Relaxed point defects in MgSiAl6P8 (Pm)

Each is one defect in a periodic cell, named by the atoms that it adds and removes. Nearby atoms may have rearranged, and its site needn't be the most stable one. Unless it was free, the lattice is the bulk crystal's, which may come from another functional.

One P vacancy (Al24Mg4P31Si4, charge +3), relaxed in r2SCAN:
63
Lattice="-6.3454 7.8133 6.6685 6.3454 7.8133 -6.6685 -6.3354 7.8133 -6.6811" pbc="T T T"
P -0.787 15.627 -12.033
Al 0.009 13.639 -11.145
P -0.758 13.487 -8.932
Al -3.152 13.628 -8.945
Al -3.153 17.625 -8.947
P -4.084 11.731 -7.828
Si -0.056 11.694 -7.842
P 2.242 11.666 -7.774
P -3.714 15.627 -7.803
P -4.084 19.521 -7.828
Mg -0.788 15.627 -7.704
P -7.106 11.728 -5.688
P -0.784 11.718 -5.695
P -7.105 19.526 -5.69
Al -3.069 7.813 -5.606
Al 3.223 7.813 -5.556
Al -3.201 11.746 -5.631
Al 3.188 11.7 -5.581
Al -3.201 19.51 -5.631
Al -3.14 15.627 -5.493
P -7.119 15.628 -5.393
P -0.773 7.815 -5.347
P -0.804 15.625 -5.265
Al 0.042 5.826 -4.481
P -3.963 5.866 -4.538
P 2.401 5.852 -4.48
Al -6.337 9.801 -4.477
P -3.963 9.761 -4.54
Al 0.043 9.804 -4.481
P 2.402 9.775 -4.483
P -3.954 13.652 -4.461
P -3.955 17.603 -4.463
Al -6.317 13.624 -4.439
Al -0.007 13.616 -4.435
Al -6.317 17.631 -4.438
Al -3.022 5.313 -2.533
Al -3.021 10.315 -2.534
P -7.105 9.953 -2.264
P -0.774 5.721 -2.234
P -0.773 9.904 -2.233
P -7.146 13.543 -2.236
P -0.796 13.508 -2.223
Al -9.521 13.647 -2.211
Al -3.169 13.707 -2.227
Al -3.17 17.547 -2.229
Al -9.521 17.607 -2.213
P -7.146 17.71 -2.235
Si -6.403 11.746 -1.172
P -10.179 15.628 -1.153
Si -0.033 3.902 -1.144
Mg 0.071 7.813 -1.076
Si -0.033 11.726 -1.147
P -4.104 11.774 -1.106
Mg -6.342 15.627 -1.055
P -3.838 15.627 -1.116
Mg -0.016 15.628 -1.062
P -7.129 11.724 0.976
Al -3.156 11.743 1.087
Al -3.015 7.815 1.682
P -3.98 5.8 2.209
Al -6.354 9.823 2.233
P -3.982 9.83 2.208
P -7.143 9.936 4.445

One P vacancy (Al24Mg4P31Si4, charge -3), loosely relaxed in r2SCAN:
63
Lattice="-6.3454 7.8133 6.6685 6.3454 7.8133 -6.6685 -6.3354 7.8133 -6.6811" pbc="T T T"
P -0.804 15.651 -11.989
Al -0.042 13.582 -11.188
Al -3.213 13.621 -9.059
P -0.809 13.52 -8.931
Al -3.129 17.575 -8.873
P -4.066 11.721 -7.808
Si -0.06 11.722 -7.847
P 2.252 11.721 -7.806
P -3.803 15.558 -7.816
P -4.038 19.537 -7.819
P -7.102 11.723 -5.661
P -0.783 11.723 -5.679
Al 3.153 11.72 -5.573
Al -3.237 19.536 -5.581
Al 3.175 7.8 -5.548
Al -3.143 7.879 -5.513
Al -3.222 11.72 -5.526
Al -3.145 15.566 -5.515
P -0.805 7.817 -5.352
P -0.807 15.626 -5.353
P -7.151 15.606 -5.322
P 2.377 5.743 -4.659
P -3.992 5.863 -4.494
P -3.99 17.583 -4.493
Al -6.387 17.673 -4.519
Al 0.036 5.817 -4.45
Al -6.301 9.805 -4.356
Al 0.036 9.792 -4.434
P 2.409 9.782 -4.441
Al -6.299 13.64 -4.357
Al 0.037 13.653 -4.434
P -3.92 9.811 -4.308
P -3.918 13.632 -4.311
Al -9.559 17.633 -2.39
Al -3.176 5.825 -2.258
Al -3.176 17.616 -2.256
P -7.154 17.737 -2.263
P -0.785 5.713 -2.213
P -0.721 9.9 -2.228
P -7.109 9.963 -2.151
P -7.108 13.48 -2.151
P -0.721 13.543 -2.228
Al -9.473 13.683 -2.206
Al -3.122 9.869 -1.926
Al -3.122 13.572 -1.93
Si 0.012 11.722 -1.153
Si -0.027 3.909 -1.143
P -3.803 7.739 -1.138
Mg -6.323 7.818 -1.076
Mg -6.322 15.625 -1.076
P -10.15 15.697 -1.145
P -3.802 15.701 -1.138
Mg 0.01 7.811 -1.022
Si -6.183 11.721 -0.967
Al -3.631 11.723 -0.109
P -0.907 11.721 0.897
Al -3.173 7.83 1.122
P -7.227 11.72 1.073
P -3.966 9.89 2.009
P -3.935 5.845 2.225
Al -6.307 9.811 2.219
P -7.13 9.919 4.455
Mg -6.337 7.82 5.647

One P vacancy (Al24Mg4P31Si4, charge +1), relaxed in r2SCAN:
63
Lattice="-6.3454 7.8133 6.6685 6.3454 7.8133 -6.6685 -6.3354 7.8133 -6.6811" pbc="T T T"
P -0.817 15.627 -12.026
Al 0.01 13.65 -11.119
P -0.73 13.559 -8.871
Al -3.136 13.672 -8.896
Al -3.134 17.584 -8.897
P -4.085 11.71 -7.826
Si -0.044 11.712 -7.831
P 2.253 11.723 -7.798
P -3.793 15.628 -7.811
P -4.083 19.543 -7.823
P -7.128 11.707 -5.687
P -0.8 11.702 -5.682
P -7.129 19.546 -5.686
Al -3.126 7.814 -5.588
Al -3.215 11.712 -5.584
Al 3.136 11.695 -5.58
Al -3.09 15.627 -5.587
Al -3.215 19.542 -5.58
Al 3.188 7.813 -5.545
P -0.802 7.814 -5.367
P -7.17 15.626 -5.404
P -0.741 15.627 -5.407
P -3.965 5.884 -4.465
P -3.968 9.745 -4.467
Al -6.334 13.634 -4.475
Al -0.002 13.626 -4.459
P -3.955 13.675 -4.495
Al -6.334 17.619 -4.475
P -3.955 17.577 -4.494
Al 0 5.838 -4.438
P 2.38 5.85 -4.445
Al -6.338 9.79 -4.449
Al -0.001 9.789 -4.437
P 2.379 9.775 -4.445
P -7.145 13.519 -2.256
Al -9.526 13.671 -2.26
Al -3.178 13.663 -2.258
Al -9.525 17.581 -2.258
Al -3.176 17.593 -2.258
P -7.144 17.736 -2.255
P -0.818 5.743 -2.203
Al -3.195 5.84 -2.228
Al -3.19 9.795 -2.236
P -7.072 9.881 -2.199
P -0.816 9.887 -2.201
P -0.8 13.515 -2.241
Si -0.056 3.91 -1.155
Si -6.39 11.731 -1.162
Si -0.054 11.72 -1.153
P -10.184 15.626 -1.157
Mg -6.089 7.811 -1.054
Mg 0.067 7.813 -1.058
P -4.093 11.718 -1.133
Mg -6.352 15.627 -1.075
P -3.834 15.629 -1.132
Mg -0.02 15.626 -1.054
P -7.146 11.738 0.987
Al -3.155 7.814 1.127
Al -3.21 11.743 1.087
P -3.976 5.844 2.159
Al -6.348 9.814 2.21
P -3.976 9.783 2.161
P -7.144 9.925 4.429

One P vacancy (Al24Mg4P31Si4, charge -1), loosely relaxed in r2SCAN:
63
Lattice="-6.3454 7.8133 6.6685 6.3454 7.8133 -6.6685 -6.3354 7.8133 -6.6811" pbc="T T T"
P -0.805 15.642 -12.017
Al 0.005 13.642 -11.133
Al -3.185 13.615 -9.001
P -0.794 13.528 -8.91
Al -3.181 17.561 -8.901
P -4.096 11.721 -7.829
Si -0.043 11.721 -7.845
P 2.267 11.724 -7.82
P -3.83 15.558 -7.818
P -4.028 19.534 -7.806
P -7.125 11.722 -5.682
P -0.802 11.722 -5.695
P -7.105 19.536 -5.707
Al 3.19 7.804 -5.555
Al -3.232 11.722 -5.585
Al 3.138 11.723 -5.578
Al -3.217 19.535 -5.56
Al -3.142 7.878 -5.526
Al -3.142 15.567 -5.529
P -0.81 7.821 -5.349
P -7.149 15.613 -5.344
P -0.81 15.622 -5.35
P 2.384 5.766 -4.614
Al -0.002 5.796 -4.479
P -3.971 5.883 -4.485
Al 0.009 9.807 -4.456
P 2.375 9.773 -4.469
Al 0.013 13.637 -4.458
Al -6.34 17.614 -4.465
P -3.971 17.561 -4.485
Al -6.345 9.807 -4.387
Al -6.342 13.633 -4.384
P -3.952 9.845 -4.348
P -3.948 13.601 -4.35
Al -3.18 5.909 -2.25
Al -3.179 17.54 -2.25
Al -9.527 17.641 -2.333
P -0.798 5.72 -2.237
P -7.196 9.928 -2.214
P -0.724 9.926 -2.215
P -7.182 13.499 -2.208
P -0.714 13.524 -2.216
Al -9.516 13.69 -2.231
P -7.136 17.727 -2.241
Al -3.086 9.995 -2.073
Al -3.07 13.469 -2.081
Si -0.066 3.908 -1.159
P -10.166 15.696 -1.15
Mg -6.364 7.85 -1.076
P -3.828 7.915 -1.131
Si -6.275 11.705 -1.113
Si 0.049 11.723 -1.142
P -3.828 15.534 -1.133
Mg -6.365 15.587 -1.075
Mg -0.007 7.8 -1.035
Al -3.193 11.723 0.628
P -7.208 11.719 1.012
Al -3.154 7.828 1.114
P -3.96 9.865 2.055
P -3.966 5.859 2.201
Al -6.346 9.833 2.191
P -7.142 9.908 4.433
Mg -6.342 7.833 5.634

One P vacancy (Al24Mg4P31Si4, charge -2, atomic moments summing to 0.3 μB), loosely relaxed in r2SCAN:
63
Lattice="-6.3454 7.8133 6.6685 6.3454 7.8133 -6.6685 -6.3354 7.8133 -6.6811" pbc="T T T"
P -0.805 15.656 -11.982
Al -0.039 13.595 -11.177
Al -3.202 13.608 -9.061
P -0.805 13.521 -8.929
Al -3.123 17.579 -8.877
Si -0.052 11.722 -7.851
P -4.078 11.722 -7.826
P 2.261 11.722 -7.815
P -3.802 15.558 -7.837
P -4.03 19.534 -7.804
P -7.103 11.721 -5.662
P -0.781 11.722 -5.686
Al 3.184 7.804 -5.561
Al -3.215 11.721 -5.561
Al 3.154 11.722 -5.577
Al -3.253 19.535 -5.559
Al -3.143 7.882 -5.535
Al -3.143 15.561 -5.534
P -0.809 7.825 -5.35
P -0.808 15.619 -5.35
P -7.151 15.601 -5.314
P 2.362 5.747 -4.677
P -3.996 5.879 -4.496
P -3.996 17.565 -4.497
Al -6.384 17.662 -4.508
Al 0.008 5.82 -4.445
Al -6.308 9.815 -4.351
Al 0.037 9.799 -4.442
P 2.411 9.778 -4.449
Al -6.308 13.628 -4.352
Al 0.037 13.645 -4.442
P -3.923 9.828 -4.333
P -3.923 13.615 -4.334
Al -9.547 17.649 -2.392
Al -3.185 5.862 -2.26
Al -3.184 17.582 -2.26
P -7.15 17.736 -2.259
P -0.795 5.722 -2.207
P -0.707 9.905 -2.221
P -0.707 13.537 -2.222
Al -9.469 13.677 -2.208
P -7.102 9.968 -2.139
P -7.103 13.475 -2.14
Al -3.08 9.919 -2.01
Al -3.08 13.526 -2.011
P -10.147 15.698 -1.169
Si -0.043 3.908 -1.147
Mg -6.336 7.82 -1.073
P -3.81 7.817 -1.146
Si 0.028 11.722 -1.145
Mg -6.336 15.623 -1.073
P -3.81 15.627 -1.146
Mg 0.013 7.805 -1.01
Si -6.212 11.722 -0.93
Al -3.59 11.721 0.133
P -0.896 11.721 0.907
Al -3.162 7.826 1.107
P -7.252 11.722 1.099
P -3.983 9.882 1.993
P -3.934 5.852 2.22
Al -6.337 9.81 2.224
P -7.141 9.908 4.462
Mg -6.333 7.824 5.658

One Mg vacancy (Al24Mg3P32Si4, charge -2), relaxed in r2SCAN:
63
Lattice="-6.3454 7.8133 6.6685 6.3454 7.8133 -6.6685 -6.3354 7.8133 -6.6811" pbc="T T T"
P -0.787 15.626 -12.03
Al -0.007 13.646 -11.038
Al -3.089 13.681 -8.902
Al -3.089 17.571 -8.901
P -0.729 13.645 -8.815
Si -0.057 11.773 -7.879
P -4.059 11.727 -7.828
P 2.259 11.725 -7.827
P -3.859 15.626 -7.818
P -4.06 19.524 -7.828
P -7.122 11.707 -5.69
P -0.78 11.721 -5.706
P -7.121 19.544 -5.69
Al -3.145 7.812 -5.552
Al 3.217 7.812 -5.555
Al -3.2 11.71 -5.593
Al 3.13 11.721 -5.598
Al -3.063 15.626 -5.592
Al -3.198 19.542 -5.593
P -0.759 15.625 -5.494
P -7.16 15.625 -5.351
P -0.804 7.813 -5.34
P -3.964 5.847 -4.469
P 2.395 5.848 -4.461
P -3.964 9.776 -4.469
P 2.396 9.776 -4.46
Al -6.327 13.638 -4.459
P -3.949 13.669 -4.493
Al -0.01 13.696 -4.499
Al -6.328 17.613 -4.459
P -3.95 17.583 -4.494
Al 0.017 5.811 -4.447
Al -6.352 9.792 -4.37
Al 0.017 9.815 -4.446
Al -9.506 13.657 -2.265
Al -3.167 13.651 -2.251
Al -9.507 17.595 -2.265
Al -3.167 17.599 -2.251
P -0.801 5.697 -2.23
Al -3.197 5.907 -2.209
Al -3.198 9.719 -2.209
P -0.801 9.927 -2.23
P -7.122 13.527 -2.231
P -0.779 13.524 -2.247
P -7.123 17.725 -2.231
P -7.075 9.792 -2.147
Si -0.029 3.902 -1.162
Si -6.404 11.665 -1.211
P -4.088 11.714 -1.158
Si -0.03 11.722 -1.162
P -3.944 7.812 -1.144
Mg -0.033 7.812 -1.055
P -10.152 15.626 -1.148
Mg -6.336 15.626 -1.052
P -3.814 15.625 -1.142
Al -3.168 7.812 1.036
P -7.123 11.717 0.963
Al -3.215 11.717 1.071
P -3.967 5.854 2.185
Al -6.356 9.742 2.17
P -3.967 9.771 2.185
P -7.125 9.914 4.421
Mg -6.343 7.812 5.61

One Mg vacancy (Al24Mg3P32Si4, charge -1, atomic moments summing to 0.5 μB), relaxed in r2SCAN:
63
Lattice="-6.3454 7.8133 6.6685 6.3454 7.8133 -6.6685 -6.3354 7.8133 -6.6811" pbc="T T T"
P -0.79 15.626 -12.024
Al -0.002 13.664 -11.02
Al -3.09 13.659 -8.91
Al -3.09 17.592 -8.91
P -0.733 13.649 -8.782
Si -0.054 11.756 -7.888
P -3.862 15.626 -7.865
P -4.061 11.717 -7.831
P 2.258 11.718 -7.828
P -4.061 19.534 -7.831
P -7.114 11.677 -5.694
P -0.783 11.686 -5.72
P -7.115 19.574 -5.694
Al -3.205 11.695 -5.596
Al 3.143 11.705 -5.606
Al -3.179 15.625 -5.64
Al -3.205 19.556 -5.596
Al -3.145 7.813 -5.546
Al 3.215 7.812 -5.55
P -7.144 15.626 -5.357
P -0.804 7.812 -5.343
P -0.831 15.626 -5.337
P 2.395 5.848 -4.46
P -3.964 5.853 -4.457
P -3.965 9.772 -4.458
P 2.394 9.777 -4.46
Al -6.329 13.628 -4.475
Al 0.045 13.591 -4.508
P -3.946 13.661 -4.501
Al -6.329 17.624 -4.475
P -3.946 17.59 -4.501
Al 0.018 5.826 -4.435
Al -6.348 9.774 -4.352
Al 0.018 9.799 -4.435
P -0.784 13.546 -2.269
Al -9.499 13.661 -2.262
Al -3.176 13.658 -2.253
Al -9.499 17.591 -2.262
Al -3.176 17.593 -2.253
P -0.808 5.691 -2.222
Al -3.208 5.902 -2.197
Al -3.208 9.723 -2.198
P -0.808 9.934 -2.222
P -7.118 13.532 -2.248
P -7.118 17.719 -2.248
P -7.079 9.789 -2.113
Si -0.027 3.887 -1.175
Si -6.399 11.682 -1.219
P -4.087 11.72 -1.161
Si -0.027 11.738 -1.174
P -3.966 7.812 -1.123
Mg -0.041 7.812 -1.063
P -10.144 15.626 -1.146
Mg -6.334 15.626 -1.054
P -3.811 15.626 -1.139
P -7.129 11.752 0.949
Al -3.142 7.812 1.034
Al -3.203 11.733 1.063
P -3.938 5.849 2.175
Al -6.3 9.847 2.161
P -3.938 9.776 2.175
P -7.13 9.892 4.4
Mg -6.327 7.813 5.625

One Al vacancy (Al23Mg4P32Si4, charge -3), relaxed in r2SCAN:
63
Lattice="-6.3454 7.8133 6.6685 6.3454 7.8133 -6.6685 -6.3354 7.8133 -6.6811" pbc="T T T"
P -0.799 15.63 -12.02
Al 0.008 13.64 -11.102
P -0.793 13.494 -8.885
Al -3.209 13.579 -8.861
Al -3.167 17.576 -8.907
P 2.304 11.718 -7.831
P -3.801 15.615 -7.797
P -4.086 19.531 -7.818
P -4.078 11.718 -7.735
Si -0.006 11.718 -7.743
Mg -0.009 15.612 -7.724
P -7.111 11.718 -5.703
P -0.846 11.718 -5.702
P -7.134 19.531 -5.698
Al 3.162 11.718 -5.59
Al -3.21 19.531 -5.588
Al 3.208 7.822 -5.544
Al -3.18 7.882 -5.501
Al -3.18 15.554 -5.501
P -7.144 15.62 -5.352
P -0.818 7.822 -5.344
P -0.818 15.614 -5.345
P -3.96 5.842 -4.488
P 2.391 5.855 -4.465
Al -6.223 9.794 -4.457
P -3.921 9.832 -4.513
P 2.385 9.779 -4.457
Al -0.01 9.872 -4.505
Al -6.223 13.642 -4.457
P -3.921 13.604 -4.513
Al -0.011 13.564 -4.505
P -3.96 17.594 -4.488
Al 0.016 5.844 -4.443
Al -6.337 17.61 -4.434
Al -3.224 9.746 -2.327
Al -3.224 13.691 -2.327
P -0.792 5.709 -2.227
Al -3.168 5.851 -2.248
P -7.13 9.915 -2.241
P -0.807 9.908 -2.246
P -7.13 13.52 -2.241
P -0.807 13.528 -2.246
Al -9.513 13.672 -2.238
Al -3.168 17.584 -2.248
Al -9.554 17.67 -2.192
P -7.139 17.756 -2.217
Si 0.038 3.905 -1.181
Si -6.37 11.718 -1.173
P -4.073 11.718 -1.164
Si -0.066 11.718 -1.181
P -3.825 7.801 -1.116
Mg 0.015 7.82 -1.053
P -10.147 15.634 -1.128
Mg -6.355 15.638 -1.055
P -3.825 15.635 -1.115
P -7.125 11.718 0.981
Al -3.138 7.801 1.124
Al -3.231 11.718 1.071
P -3.961 5.844 2.212
Al -6.33 9.779 2.225
P -3.954 9.768 2.204
P -7.137 9.913 4.441
Mg -6.33 7.802 5.616

One Al vacancy (Al23Mg4P32Si4, charge -2, atomic moments summing to 0.5 μB), relaxed in r2SCAN:
63
Lattice="-6.3454 7.8133 6.6685 6.3454 7.8133 -6.6685 -6.3354 7.8133 -6.6811" pbc="T T T"
P -0.793 15.63 -12.026
Al 0.011 13.641 -11.1
P -0.796 13.496 -8.888
Al -3.204 13.568 -8.871
Al -3.172 17.578 -8.909
Si -0.014 11.718 -7.754
P 2.293 11.718 -7.842
P -3.804 15.603 -7.817
P -4.082 19.531 -7.819
P -4.075 11.718 -7.719
Mg -0.007 15.607 -7.729
P -7.125 11.718 -5.729
P -0.859 11.718 -5.707
P -7.127 19.532 -5.695
Al -3.137 7.883 -5.558
Al 3.146 11.718 -5.603
Al -3.138 15.553 -5.558
Al -3.205 19.531 -5.594
Al 3.209 7.822 -5.548
P -7.139 15.619 -5.357
P -0.799 7.835 -5.346
P -0.8 15.601 -5.346
P -3.957 5.866 -4.493
P 2.394 5.859 -4.466
Al -6.304 9.82 -4.458
P -3.975 9.795 -4.451
P 2.389 9.781 -4.463
Al 0 9.884 -4.503
Al -6.304 13.616 -4.457
P -3.975 13.64 -4.451
Al 0 13.552 -4.503
P -3.957 17.571 -4.493
Al 0.019 5.845 -4.445
Al -6.335 17.609 -4.432
Al -3.164 5.851 -2.253
Al -3.187 9.771 -2.263
Al -3.187 13.665 -2.263
Al -3.165 17.585 -2.253
P -0.792 5.709 -2.235
P -7.134 9.917 -2.229
P -0.79 9.909 -2.242
P -7.134 13.519 -2.229
P -0.79 13.526 -2.242
Al -9.517 13.671 -2.241
Al -9.55 17.68 -2.203
P -7.141 17.753 -2.22
Si 0.045 3.905 -1.203
Si -6.376 11.718 -1.16
Si -0.054 11.718 -1.172
P -3.824 7.803 -1.125
Mg 0.015 7.81 -1.058
P -4.075 11.718 -1.135
P -10.149 15.646 -1.149
Mg -6.353 15.642 -1.061
P -3.825 15.633 -1.125
P -7.126 11.718 0.99
Al -3.137 7.801 1.12
Al -3.223 11.718 1.094
P -3.957 5.842 2.205
Al -6.326 9.777 2.223
P -3.952 9.764 2.203
P -7.137 9.914 4.434
Mg -6.33 7.812 5.611

One Si vacancy (Al24Mg4P32Si3, charge -4), relaxed in r2SCAN:
63
Lattice="-6.3454 7.8133 6.6685 6.3454 7.8133 -6.6685 -6.3354 7.8133 -6.6811" pbc="T T T"
P -0.804 15.586 -12.091
Al 0.016 13.639 -11.121
Al -3.028 17.567 -8.953
P -0.781 13.54 -8.881
Al -3.176 13.671 -8.931
P -4.083 11.723 -7.82
Si -0.032 11.721 -7.843
P 2.276 11.721 -7.821
P -3.81 15.627 -7.807
P -4.021 19.532 -7.819
P -7.104 11.723 -5.665
P -0.809 11.723 -5.703
P -7.081 19.533 -5.689
Al 3.191 7.786 -5.572
Al -3.257 11.719 -5.566
Al 3.165 11.721 -5.585
Al -3.128 7.834 -5.549
Al -3.131 15.606 -5.549
P -0.793 7.789 -5.357
P -7.152 15.669 -5.423
P -0.796 15.653 -5.358
Al -0.06 5.715 -4.461
P 2.358 5.827 -4.476
P -3.961 5.855 -4.476
P -3.984 9.77 -4.45
Al 0.021 9.785 -4.476
P 2.383 9.771 -4.494
P -3.984 13.668 -4.451
Al 0.022 13.66 -4.474
Al -6.327 17.614 -4.454
P -3.958 17.59 -4.478
Al -6.412 9.742 -4.345
Al -6.412 13.702 -4.343
P -0.752 9.923 -2.26
P -0.753 13.519 -2.259
Al -9.374 13.687 -2.282
Al -9.522 17.587 -2.261
P -0.79 5.733 -2.182
Al -3.171 5.882 -2.237
Al -3.154 9.889 -2.19
P -7.123 10.015 -2.223
P -7.124 13.427 -2.222
Al -3.155 13.554 -2.189
Al -3.172 17.56 -2.238
P -7.127 17.716 -2.214
P -3.833 7.849 -1.156
Si 0.035 11.721 -1.171
P -3.833 15.594 -1.153
Si -0.067 3.907 -1.129
Mg 0.026 7.84 -1.073
Mg -6.394 7.956 -1.13
P -4.081 11.722 -1.132
Mg -6.394 15.486 -1.13
P -10.155 15.629 -1.138
P -7.114 11.719 0.964
Al -3.188 11.722 0.977
Al -3.157 7.841 1.094
Al -9.423 11.724 1.101
P -3.96 5.857 2.175
P -3.983 9.803 2.193
Al -6.402 9.911 2.208
P -7.136 9.894 4.484
Mg -6.319 7.789 5.595

One Si vacancy (Al24Mg4P32Si3, charge -3, atomic moments summing to 0.5 μB), relaxed in r2SCAN:
63
Lattice="-6.3454 7.8133 6.6685 6.3454 7.8133 -6.6685 -6.3354 7.8133 -6.6811" pbc="T T T"
P -0.811 15.615 -12.024
Al 0.019 13.639 -11.105
Al -3.09 17.64 -8.969
P -0.768 13.566 -8.866
Al -3.162 13.67 -8.937
P -4.076 11.721 -7.828
Si -0.031 11.721 -7.832
P 2.273 11.721 -7.832
P -3.761 15.656 -7.83
P -4.053 19.534 -7.791
P -7.107 11.721 -5.73
P -0.8 11.721 -5.689
P -7.098 19.534 -5.678
Al -3.124 7.824 -5.557
Al 3.18 7.786 -5.57
Al -3.24 11.721 -5.58
Al 3.156 11.721 -5.608
Al -3.123 15.618 -5.557
P -0.792 7.772 -5.367
P -7.156 15.64 -5.355
P -0.792 15.67 -5.367
P 2.363 5.829 -4.474
P -3.961 5.862 -4.47
P -3.973 9.775 -4.463
Al 0.012 9.775 -4.477
P 2.373 9.78 -4.511
P -3.973 13.667 -4.463
Al 0.012 13.667 -4.477
P -3.961 17.58 -4.47
Al -0.052 5.722 -4.438
Al -6.385 9.816 -4.4
Al -6.385 13.626 -4.4
Al -6.326 17.616 -4.437
P -7.157 10.256 -2.269
P -7.157 13.187 -2.269
Al -9.436 13.616 -2.3
Al -9.507 17.586 -2.269
P -0.79 5.762 -2.174
Al -3.177 5.891 -2.233
Al -3.139 9.887 -2.197
P -0.742 9.908 -2.246
P -0.742 13.535 -2.246
Al -3.139 13.555 -2.197
Al -3.177 17.551 -2.232
P -7.113 17.689 -2.197
Si -0.058 3.908 -1.18
P -3.845 7.866 -1.156
Si 0.005 11.721 -1.16
P -10.107 15.6 -1.162
P -3.845 15.576 -1.156
Mg -6.393 8.083 -1.117
P -4.065 11.721 -1.144
Mg -6.393 15.359 -1.117
Mg 0.057 7.842 -1.025
P -7.134 11.721 1.007
Al -3.204 11.721 0.981
Al -3.165 7.843 1.098
Al -9.439 11.721 1.133
P -3.972 5.85 2.158
P -3.983 9.8 2.195
Al -6.398 9.907 2.231
P -7.136 9.867 4.495
Mg -6.289 7.787 5.644

One interstitial P atom (Al24Mg4P33Si4, charge +1), loosely relaxed in r2SCAN:
65
Lattice="-6.3454 7.8133 6.6685 6.3454 7.8133 -6.6685 -6.3354 7.8133 -6.6811" pbc="T T T"
P -1.077 15.584 -11.328
Al 0.068 13.575 -11.051
P -0.71 13.457 -8.857
Al -3.074 13.722 -8.934
Al -3.094 17.633 -8.937
Si 0.028 11.672 -7.784
P 2.33 11.713 -7.824
P -4.006 11.813 -7.836
P -3.735 15.674 -7.832
Mg -0.057 15.676 -7.797
P -4.07 19.536 -7.818
P -0.767 11.728 -5.658
P -7.099 11.761 -5.729
P -7.105 19.544 -5.71
Al -3.091 7.867 -5.572
Al -3.184 11.753 -5.605
Al -3.091 15.658 -5.576
Al -3.184 19.547 -5.6
P -0.759 7.834 -5.421
Al 3.044 7.84 -5.357
P -7.098 15.659 -5.379
P -0.765 15.651 -5.363
Al -6.269 9.815 -4.598
P -3.925 5.889 -4.517
P -3.913 9.799 -4.486
P -3.961 13.702 -4.506
Al 0.06 13.666 -4.492
Al -0.021 5.837 -4.448
P 2.335 5.807 -4.437
Al -0.028 9.819 -4.414
P 2.335 9.871 -4.448
Al -6.341 13.672 -4.442
Al -6.27 17.629 -4.449
P -3.884 17.605 -4.448
P -7.078 10.008 -2.315
P -0.776 13.397 -2.293
Al -3.157 13.57 -2.311
Al -9.591 13.67 -2.275
Al -9.405 17.724 -2.291
P -0.809 5.794 -2.242
Al -3.187 5.887 -2.245
Al -3.197 9.766 -2.226
P -0.812 9.836 -2.199
P -7.171 13.612 -2.211
Al -3.056 17.594 -2.222
P -7.039 17.702 -2.224
Si 0.044 4.046 -1.178
Si -0.026 11.638 -1.18
P -4.102 11.73 -1.152
Si -6.404 11.78 -1.175
P -10.169 15.778 -1.205
P -3.875 7.82 -1.132
Mg -6.179 15.631 -1.071
P -3.597 15.593 -1.085
Mg 0.097 7.811 -1.043
P 0.581 1.087 -0.714
Mg -1.085 14.999 -0.448
P -7.121 11.732 0.983
Al -3.194 11.748 1.048
Al -3.173 3.94 1.061
Al -3.088 7.839 1.073
Al -6.225 9.813 2.134
P -3.928 5.885 2.159
P -3.876 9.801 2.169
P -6.933 10.006 4.418

One interstitial P atom (Al24Mg4P33Si4, charge +3), relaxed in r2SCAN:
65
Lattice="-6.3454 7.8133 6.6685 6.3454 7.8133 -6.6685 -6.3354 7.8133 -6.6811" pbc="T T T"
P -0.642 15.715 -12.131
Al 0.126 13.592 -11.168
P -0.733 13.55 -8.952
Al -3.105 13.7 -8.901
Al -3.153 17.57 -8.892
Si -0.001 11.731 -7.861
P 2.301 11.727 -7.791
P -4.024 11.764 -7.807
P -3.779 15.622 -7.78
P -4.077 19.485 -7.784
Mg 0.009 15.614 -7.653
P -5.636 8.996 -7.036
P -0.756 11.733 -5.721
P -7.101 19.529 -5.696
Al 3.169 7.862 -5.56
Al -3.162 11.741 -5.584
P -7.12 11.775 -5.642
Al -3.043 7.839 -5.456
Al -3.123 15.633 -5.536
P -0.724 7.825 -5.386
P -7.114 15.646 -5.34
P -0.805 15.627 -5.256
P -3.881 5.858 -4.474
P 2.473 5.887 -4.466
P 2.43 9.802 -4.463
Al 0.045 13.614 -4.496
P -3.994 13.666 -4.507
P -3.907 17.608 -4.459
Al 0.082 5.847 -4.449
P -3.896 9.805 -4.427
Al 0.043 9.818 -4.449
Al -6.256 9.932 -4.362
Al -6.357 13.68 -4.387
Al -6.294 17.621 -4.445
P -0.844 13.254 -2.351
P -0.777 5.698 -2.252
Al -3.231 13.458 -2.329
Al -9.443 17.677 -2.258
Al -3.153 5.856 -2.214
Al -3.14 9.729 -2.178
P -0.759 9.802 -2.219
P -7.129 9.891 -2.188
P -7.203 13.522 -2.162
Al -9.608 13.579 -2.243
Al -3.209 17.614 -2.227
P -7.076 17.714 -2.227
Mg -1.231 15.344 -1.288
P -3.731 15.552 -1.188
Si 0.034 4.029 -1.07
P -3.83 7.785 -1.097
Si -0.022 11.589 -1.141
Si -6.401 11.697 -1.111
P -4.11 11.66 -1.102
Mg -6.298 15.612 -1.077
P -10.228 15.697 -1.071
Mg 0.052 7.752 -1.017
Al -3.195 3.943 1.105
Al -3.094 7.827 1.12
Al -9.496 11.725 1.092
P -7.087 11.712 1.052
Al -3.176 11.737 1.09
P -3.952 5.883 2.208
Al -6.235 9.771 2.227
P -3.897 9.789 2.214
P -7.001 9.948 4.573
